Relaxed surfaces of Dy3Lu2Se7 (C2/m)

Miller indices refer to the conventional cell with roughly a = 13.2 Å, b = 3.9 Å, c = 12.0 Å, beta = 104.8°. A slab's termination, or an adsorbate's site, needn't be the most stable one. Unless it was free, the lattice is the bulk crystal's, which may come from another functional.

A (31-1) slab (12 Dy, 8 Lu and 28 Se atoms), relaxed in r2SCAN:
48
Lattice="8.8351 0 0 3.9447 11.6946 0 0 0 26.0207" pbc="T T F"
Se 5.397 2.736 7.394
Dy 2.687 2.707 8.277
Se 9.005 4.383 8.332
Se 9.09 0.899 8.351
Se 3.583 5.7 8.547
Lu 6.293 5.026 8.591
Dy 6.303 0.43 8.702
Se 7.495 11.545 8.751
Se 7.196 7.693 8.949
Lu 9.932 6.899 9.07
Se 11.154 9.462 9.275
Dy 5.147 10.087 9.508
Dy 8.712 2.618 10.751
Se 2.7 2.956 10.958
Se 6.404 4.546 11.248
Se 6.391 1.042 11.371
Lu 3.725 5.449 11.351
Dy 3.638 0.413 11.551
Se 10.024 6.431 11.652
Lu 7.363 7.208 11.741
Se 4.803 11.58 11.784
Se 4.687 8.041 11.88
Dy 11.279 9.951 12.247
Se 8.447 9.633 12.441
Se 8.924 3.179 13.58
Dy 6.092 2.862 13.773
Se 3.849 4.771 14.141
Se 3.734 1.233 14.237
Lu 10.009 5.604 14.28
Se 7.348 6.382 14.369
Dy 0.954 0.705 14.47
Se 7.036 0.076 14.65
Lu 4.811 7.364 14.67
Se 10.967 8.267 14.773
Se 5.837 9.856 15.063
Dy 8.66 10.195 15.27
Dy 3.39 2.726 16.513
Se 6.218 3.351 16.745
Lu 7.44 5.914 16.951
Se 10.176 5.12 17.071
Dy 7.124 0.688 17.319
Se 1.042 1.267 17.269
Lu 11.079 7.786 17.43
Se 4.954 7.113 17.474
Se 4.337 0.219 17.67
Se 8.367 8.43 17.689
Dy 5.85 10.106 17.744
Se 11.975 10.076 18.626

A (001) slab (3 Dy, 2 Lu and 7 Se atoms), relaxed in r2SCAN with the first 4 atoms held:
12
Lattice="3.9251 0 0 -1.9626 6.5874 0 0 0 25.3913" pbc="T T F"
Se 0 4.518 11.021
Se 0 1.157 12.63
Dy 1.963 3.212 12.968
Se 0 4.634 14.575
Se 1.963 4.995 7.701
Lu 0 3.365 8.581
Se 1.963 1.48 9.145
Lu 1.963 6.377 10.116
Dy 1.962 6.564 15.291
Se 1.962 1.843 16.024
Dy 0 3.579 17.078
Se 1.962 5.338 17.873

A (101) slab (9 Dy, 6 Lu and 21 Se atoms), relaxed in r2SCAN with the first 12 atoms held:
36
Lattice="3.9251 0 0 0 19.9809 0 0 0 26.2837" pbc="T T F"
Se 1.963 18.745 11.514
Se 0 2.425 11.75
Se 0 6.094 12.405
Lu 1.963 8.078 12.863
Dy 0 0 13.142
Se 0 9.99 13.142
Dy 1.963 16.085 13.06
Dy 1.963 3.896 13.224
Lu 1.963 11.903 13.42
Se 0 13.887 13.879
Se 0 17.556 14.534
Se 1.963 1.236 14.769
Se 1.963 17.105 7.804
Se 0 12.831 7.934
Se 1.963 0.852 8.536
Se 1.963 4.761 8.932
Dy 1.963 14.583 8.972
Lu 0 2.664 9.09
Dy 0 18.404 9.289
Lu 0 6.589 9.744
Se 1.963 8.622 9.836
Dy 0 10.887 9.952
Se 0 15.824 10.844
Se 1.963 12.565 10.933
Se 0 4.157 15.44
Se 1.963 7.415 15.35
Dy 0 9.094 16.331
Se 1.963 11.359 16.447
Lu 0 13.392 16.539
Dy 0 1.577 16.994
Lu 0 17.317 17.194
Dy 1.963 5.398 17.311
Se 1.963 15.22 17.352
Se 1.963 19.128 17.748
Se 0 7.15 18.35
Se 1.963 2.876 18.48

A (20-3) slab (18 Dy, 12 Lu and 42 Se atoms), relaxed in r2SCAN:
72
Lattice="7.8502 0 0 1.9626 20.3774 0 0 0 26.6484" pbc="T T F"
Se 5.887 2.783 7.915
Se 1.942 19.171 7.927
Se 5.909 19.17 7.927
Se 7.85 15.343 8.561
Se 3.925 15.377 8.611
Se 3.923 11.533 8.84
Se 7.852 11.529 8.843
Se 3.972 7.488 9.225
Se 7.802 7.487 9.225
Lu 4.099 1.176 9.252
Lu 7.676 1.176 9.251
Lu 7.851 17.932 9.389
Lu 3.925 18.019 9.397
Dy 1.962 9.579 9.458
Dy 5.888 9.596 9.472
Dy 1.967 13.62 9.597
Dy 5.883 13.618 9.597
Dy 5.887 5.227 9.706
Dy 1.962 5.814 10.201
Se 3.735 3.669 10.584
Se 8.04 3.669 10.585
Se 1.963 0.184 10.839
Se 5.888 0.129 10.983
Se 1.961 17.427 11.511
Se 5.89 17.428 11.511
Se 3.923 13.645 11.885
Se 7.852 13.656 11.882
Se 1.962 10.007 12.162
Se 5.887 9.985 12.178
Se 5.888 6.212 12.637
Se 1.963 6.285 12.898
Dy 1.997 20.267 12.999
Dy 5.854 20.268 12.999
Lu 3.927 16.26 13.105
Lu 7.849 16.274 13.126
Dy 3.984 4.17 13.324
Dy 7.791 4.171 13.324
Lu 5.889 12.444 13.522
Lu 1.961 12.458 13.544
Dy 3.891 8.451 13.649
Dy 7.884 8.45 13.649
Se 1.963 2.056 13.75
Se 5.888 2.129 14.012
Se 3.925 18.711 14.486
Se 7.85 18.733 14.47
Se 1.965 15.074 14.763
Se 5.885 15.062 14.766
Se 3.927 11.291 15.138
Se 7.848 11.29 15.138
Se 5.887 8.212 15.666
Se 1.962 8.157 15.81
Se 3.736 4.672 16.064
Se 8.04 4.672 16.064
Dy 1.963 2.527 16.448
Dy 5.888 3.114 16.942
Dy 3.921 15.098 17.052
Dy 7.855 15.1 17.051
Dy 3.926 19.14 17.191
Dy 7.85 19.122 17.176
Lu 1.963 10.699 17.251
Lu 5.887 10.786 17.26
Se 3.973 0.854 17.423
Se 7.803 0.853 17.424
Lu 4.099 7.164 17.397
Lu 7.676 7.165 17.397
Se 1.965 17.186 17.808
Se 5.886 17.189 17.805
Se 1.962 13.342 18.038
Se 5.888 13.375 18.087
Se 5.888 5.557 18.733
Se 3.946 9.547 18.722
Se 7.829 9.548 18.721

A (20-3) slab (9 Dy, 6 Lu and 21 Se atoms), relaxed in r2SCAN with the first 12 atoms held:
36
Lattice="3.9251 0 0 1.9626 20.3774 0 0 0 26.3097" pbc="T T F"
Se 1.963 17.06 11.439
Se 3.925 13.647 11.778
Se 1.963 10.08 12.305
Se 1.963 6.116 12.699
Dy 3.925 8.202 13.203
Lu 3.925 16.163 13.151
Dy 3.925 4.17 13.324
Dy 3.925 0.139 13.446
Lu 1.963 12.556 13.497
Se 1.963 2.225 13.949
Se 3.925 18.638 14.344
Se 1.963 15.071 14.87
Se 1.963 2.833 7.996
Se 1.963 19.136 8.043
Se 3.925 15.375 8.428
Se 3.925 11.465 8.893
Lu 3.925 1.277 9.148
Dy 1.963 13.779 9.542
Lu 3.925 17.987 9.508
Se 3.925 7.417 9.572
Dy 1.963 9.575 9.597
Dy 1.963 5.13 9.812
Se 3.925 3.46 10.82
Se 1.963 0.089 11.144
Se 1.963 8.394 15.339
Se 3.925 11.899 15.391
Se 3.925 4.612 16.566
Dy 1.963 2.566 16.65
Lu 3.925 7.37 16.817
Se 3.925 0.545 17.06
Dy 3.925 14.71 17.097
Dy 3.925 18.837 17.07
Lu 1.963 10.83 17.195
Se 1.963 16.955 17.817
Se 1.963 13.234 18.43
Se 3.925 9.4 18.536

A (31-3) slab (15 Dy, 10 Lu and 35 Se atoms), relaxed in r2SCAN:
60
Lattice="8.8351 0 0 -1.2866 13.4715 0 0 0 27.1556" pbc="T T F"
Se 2.158 10.209 7.524
Se 2.371 0.887 7.584
Se 7.37 8.468 8.102
Dy 4.791 9.761 8.174
Se 3.936 7.024 8.416
Lu 1.227 7.782 8.477
Se 4.923 12.84 8.601
Dy 8.819 0.133 8.692
Se 0.332 5.103 8.824
Se 5.337 3.412 8.871
Lu 6.487 5.859 8.881
Dy 2.254 12.474 9.235
Dy 2.563 3.089 9.421
Se -0.305 11.684 10.304
Se 0.122 1.996 10.613
Dy 6.162 1.563 10.843
Se 4.712 9.937 10.811
Lu 7.425 9.175 10.901
Se 1.169 8.183 11.068
Se 3.455 1.042 11.345
Lu 3.776 7.318 11.262
Se 6.5 6.521 11.49
Se 2.777 4.795 11.685
Dy -0.067 4.578 11.958
Dy -0.154 13.366 12.677
Se 5.807 13.15 12.836
Se 6.357 3.373 13.102
Se 2.049 11.384 13.228
Lu 4.781 10.608 13.433
Dy 3.604 2.931 13.578
Se 7.378 9.667 13.578
Lu 1.14 8.726 13.723
Se 3.872 7.951 13.928
Se 0.851 2.49 14.053
Se 0.113 6.184 14.319
Dy 6.075 5.968 14.479
Dy 7.274 1.285 15.198
Se 4.43 1.067 15.47
Se -0.579 12.813 15.666
Se 3.753 4.82 15.811
Lu 2.144 12.016 15.894
Se 4.751 11.151 16.087
Dy 1.046 4.3 16.313
Se 1.209 9.397 16.344
Lu 7.33 10.159 16.255
Se 7.085 3.867 16.542
Se 6.226 7.65 16.852
Dy 4.645 2.774 17.735
Dy 3.667 6.86 17.921
Lu 0.72 0.004 18.274
Se 6.875 0.759 18.332
Se 1.87 2.451 18.285
Dy 7.223 5.73 18.464
Se 0.998 6.494 18.555
Lu 4.694 11.552 18.678
Se 1.985 12.31 18.74
Dy 1.13 9.573 18.982
Se 7.386 10.866 19.054
Se 4.837 4.976 19.571
Se 3.763 9.125 19.631

A (513) slab (18 Dy, 12 Lu and 42 Se atoms), relaxed in r2SCAN:
72
Lattice="11.8188 0 0 -3.7426 14.7887 0 0 0 25.5814" pbc="T T F"
Se 5.163 4.185 7.608
Se 1.745 7.11 7.849
Se 1.619 12.219 7.923
Se -3.46 13.682 8.092
Dy 4.409 6.69 8.544
Lu -0.872 12.977 8.53
Se 7.319 1.219 8.712
Dy 7.676 4.283 8.707
Lu 9.798 0.126 9.001
Se 7.163 7.021 9.217
Se 4.287 9.4 9.179
Dy 1.559 9.596 9.213
Se 1.895 2.747 9.332
Se 10.263 5.294 9.32
Se -1.422 10.666 9.77
Dy 1.161 5.352 10.006
Dy 4.584 2.845 10.064
Lu 7.826 11.85 10.103
Lu 2.661 13.683 10.093
Se 5.262 12.737 10.169
Dy 9.523 7.903 10.535
Se -0.026 14.564 10.536
Se 3.888 5.568 10.991
Se 10.512 1.483 11.132
Se 0.507 7.868 11.241
Se 7.011 3.925 11.276
Se 7.297 9.568 11.626
Lu 4.63 10.46 11.582
Se 1.975 11.341 11.654
Dy 1.467 1.451 11.771
Dy 9.767 4.121 11.902
Dy 6.342 6.776 12.059
Lu -0.587 12.26 12.203
Se -3.225 13.251 12.299
Se 7.179 0.092 12.625
Se 0.659 4.21 12.653
Se 3.816 2.518 12.928
Se 9.115 6.636 12.956
Se 3.958 8.266 13.283
Lu 1.32 9.257 13.378
Dy 6.21 14.741 13.522
Dy 6.527 2.607 13.679
Dy 3.009 5.277 13.81
Se -1.242 10.176 13.928
Lu 7.922 11.057 13.999
Se 5.255 11.948 13.956
Se 9.283 2.803 14.305
Se 0.226 13.649 14.341
Se 5.782 5.245 14.449
Se 0.588 1.16 14.591
Se 0.759 6.953 15.046
Dy 3.029 13.613 15.046
Se 7.29 8.78 15.412
Dy -0.109 3.883 15.517
Lu -1.928 7.834 15.488
Lu 4.726 9.667 15.479
Dy 3.314 1.376 15.576
Se 2.155 10.851 15.811
Se 2.581 3.981 16.25
Se 6.032 1.435 16.261
Dy -0.826 11.921 16.369
Se 8.265 12.117 16.403
Se 5.389 14.495 16.364
Lu 6.496 6.602 16.58
Dy 8.619 2.445 16.874
Se 8.975 5.509 16.869
Dy 0.067 0.038 17.037
Lu 1.605 8.54 17.052
Se 4.193 7.835 17.489
Se -0.886 9.297 17.658
Se -1.012 14.406 17.732
Se 11.131 2.544 17.974

A (10-1) slab (18 Dy, 12 Lu and 42 Se atoms), relaxed in r2SCAN with the first 28 atoms held:
72
Lattice="7.8502 0 0 0 15.4422 0 0 0 30.2625" pbc="T T F"
Se 1.963 3.402 12.644
Se 5.888 3.402 12.644
Dy 1.963 11.123 12.644
Dy 5.888 11.123 12.644
Dy 1.963 7.243 13.746
Dy 5.888 7.243 13.746
Se 0 9.389 13.725
Se 3.925 9.389 13.725
Se 0 0.175 13.806
Se 3.925 0.175 13.806
Lu 0 2.95 14.523
Lu 3.925 2.95 14.523
Se 0 5.641 15.076
Se 3.925 5.641 15.076
Se 1.963 12.287 15.187
Se 5.888 12.287 15.187
Lu 1.963 14.978 15.739
Lu 5.888 14.978 15.739
Se 1.963 2.311 16.457
Se 5.888 2.311 16.457
Se 1.963 8.539 16.537
Se 5.888 8.539 16.537
Dy 0 10.685 16.517
Dy 3.925 10.685 16.517
Dy 0 6.805 17.618
Dy 3.925 6.805 17.618
Se 0 14.526 17.618
Se 3.925 14.526 17.618
Se 1.852 12.417 7.515
Se 5.996 12.416 7.514
Se 7.849 7.795 7.747
Dy 7.849 10.434 8.527
Dy 7.848 14.013 8.635
Se 1.959 4.454 8.853
Se 5.891 4.455 8.854
Dy 3.924 11.693 9.159
Lu 1.816 7.007 9.666
Lu 6.034 7.007 9.668
Se 0 1.006 9.957
Se 3.925 0.988 10.029
Se 2.122 9.726 10.183
Se 5.727 9.726 10.183
Lu 0 3.705 10.602
Lu 3.925 3.694 10.589
Se 7.849 13.006 11.269
Se 3.924 6.55 11.473
Se 0.001 6.502 11.6
Se 3.925 13.024 11.575
Dy 2.002 15.338 11.734
Dy 5.849 15.337 11.734
Dy 3.964 2.591 18.528
Dy 7.811 2.59 18.528
Se 5.888 4.904 18.687
Se 1.962 11.426 18.662
Se 5.889 11.378 18.789
Se 1.964 4.922 18.994
Lu 1.963 14.223 19.661
Lu 5.888 14.234 19.673
Se 4.086 8.202 20.079
Se 7.69 8.202 20.08
Se 5.887 1.497 20.234
Se 1.963 1.48 20.305
Lu 0.147 10.921 20.596
Lu 3.779 10.921 20.594
Dy 5.889 6.235 21.103
Se 0.004 13.474 21.41
Se 3.922 13.473 21.409
Dy 1.964 3.916 21.628
Dy 1.963 7.494 21.736
Se 1.964 10.133 22.515
Se 0.11 5.511 22.747
Se 3.817 5.512 22.748
